Relaxed crystal structures

ScAg2 (I4/mmm), relaxed in r2SCAN+rVV10:
{"group": "I4/mmm", "cell": {"a": 3.515, "c": 8.875}, "sites": [["Sc", "2a", 0, 0, 0], ["Ag", "4e", 0, 0, 0.3329]]}
